Relaxed structures from a DFT study of the reaction Cl* + H* → HCl(g) (recombinative desorption) at the two atoms of one dimer (Ge-Cl and Ge-H) on otherwise Cl-covered Ge(001)-2×1

They can include metastable forms and reference structures, such as a clean host or a free molecule. Learned potentials proposed many of the starting structures, and made any amorphous part.

A slab (Cl15Ge112H33), relaxed in r2SCAN+rVV10 with the first 64 atoms held:
160
Lattice="16.001 0 0 0 16.001 0 0 0 25" pbc="T T F"
H 2 0.829 6
H 6 0.829 6
H 10.001 0.829 6
H 14.001 0.829 6
H 2 3.171 6
H 6 3.171 6
H 10.001 3.171 6
H 14.001 3.171 6
H 2 4.829 6
H 6 4.829 6
H 10.001 4.829 6
H 14.001 4.829 6
H 2 7.171 6
H 6 7.171 6
H 10.001 7.171 6
H 14.001 7.171 6
H 2 8.83 6
H 6 8.83 6
H 10.001 8.83 6
H 14.001 8.83 6
H 2 11.172 6
H 6 11.172 6
H 10.001 11.172 6
H 14.001 11.172 6
H 2 12.83 6
H 6 12.83 6
H 10.001 12.83 6
H 14.001 12.83 6
H 2 15.172 6
H 6 15.172 6
H 10.001 15.172 6
H 14.001 15.172 6
Ge 2 2 7
Ge 6 2 7
Ge 10.001 2 7
Ge 14.001 2 7
Ge 2 6 7
Ge 6 6 7
Ge 10.001 6 7
Ge 14.001 6 7
Ge 2 10.001 7
Ge 6 10.001 7
Ge 10.001 10.001 7
Ge 14.001 10.001 7
Ge 2 14.001 7
Ge 6 14.001 7
Ge 10.001 14.001 7
Ge 14.001 14.001 7
Ge 0 2 8.414
Ge 4 2 8.414
Ge 8.001 2 8.414
Ge 12.001 2 8.414
Ge 0 6 8.414
Ge 4 6 8.414
Ge 8.001 6 8.414
Ge 12.001 6 8.414
Ge 0 10.001 8.414
Ge 4 10.001 8.414
Ge 8.001 10.001 8.414
Ge 12.001 10.001 8.414
Ge 0 14.001 8.414
Ge 4 14.001 8.414
Ge 8.001 14.001 8.414
Ge 12.001 14.001 8.414
Ge 4.028 0 9.823
Ge 7.975 0 9.824
Ge 12.028 0 9.823
Ge 15.974 0 9.823
Ge 4.029 4 9.823
Ge 7.973 4 9.823
Ge 12.027 3.999 9.822
Ge 15.972 4.001 9.824
Ge 4.027 8 9.822
Ge 7.972 8.001 9.82
Ge 12.028 8 9.821
Ge 15.973 8.001 9.822
Ge 4.029 12 9.823
Ge 7.973 12.001 9.823
Ge 12.027 12.001 9.822
Ge 15.972 12 9.824
Ge 2.001 0 11.159
Ge 10.003 0 11.163
Ge 2 4 11.159
Ge 10.001 3.999 11.159
Ge 2 8.001 11.158
Ge 9.998 8 11.155
Ge 2 12.001 11.159
Ge 10.001 12.002 11.159
Ge 6.001 0 11.309
Ge 14.001 0 11.309
Ge 6.001 4.003 11.312
Ge 13.997 4.003 11.312
Ge 6 8.001 11.308
Ge 14.001 8 11.307
Ge 6.001 11.998 11.312
Ge 13.997 11.998 11.311
Ge 2.001 2 12.536
Ge 10.004 2.001 12.539
Ge 2.001 6.001 12.534
Ge 10.001 6.001 12.528
Ge 2.001 10.001 12.534
Ge 10.001 10 12.528
Ge 2.001 14.001 12.536
Ge 10.003 14 12.539
Ge 6.001 2 12.766
Ge 14 2 12.766
Ge 6.003 6.005 12.769
Ge 13.991 6.004 12.767
Ge 6.003 9.996 12.77
Ge 13.991 9.997 12.767
Ge 6.001 14.001 12.766
Ge 14 14.001 12.766
Ge 0.09 2 14.078
Ge 3.912 2 14.079
Ge 8.091 2.002 14.079
Ge 11.914 2.002 14.086
Ge 0.085 5.998 14.071
Ge 3.91 6.002 14.082
Ge 8.098 6.008 14.076
Ge 11.898 6.03 14.079
Ge 0.086 10.002 14.071
Ge 3.91 9.999 14.082
Ge 8.098 9.993 14.076
Ge 11.898 9.971 14.079
Ge 0.089 14 14.078
Ge 3.911 14.001 14.079
Ge 8.09 14.001 14.079
Ge 11.914 13.998 14.086
Ge 0.74 -0.001 15.333
Ge 3.261 0 15.335
Ge 8.738 0 15.335
Ge 11.26 0 15.338
Ge 0.738 4.001 15.331
Ge 3.26 4.001 15.334
Ge 8.742 4.004 15.329
Ge 11.263 4.017 15.321
Ge 0.73 7.999 15.323
Ge 3.252 8.001 15.34
Ge 8.777 8 15.333
Ge 0.738 11.999 15.332
Ge 3.26 12.001 15.335
Ge 8.742 11.997 15.328
Ge 11.263 11.985 15.321
Ge 11.282 8.001 15.384
H 11.8 8.001 16.822
Cl 11.994 4.069 17.349
Cl 7.99 8 17.342
Cl 15.947 8 17.332
Cl 11.994 11.934 17.349
Cl 8.007 11.996 17.35
Cl -0.001 0 17.352
Cl 3.998 0 17.355
Cl 8.001 0 17.356
Cl 11.993 0 17.361
Cl 0.002 4.002 17.353
Cl 3.994 4.001 17.356
Cl 8.008 4.005 17.352
Cl 3.98 8.001 17.363
Cl 0.002 11.998 17.353
Cl 3.993 12.003 17.357
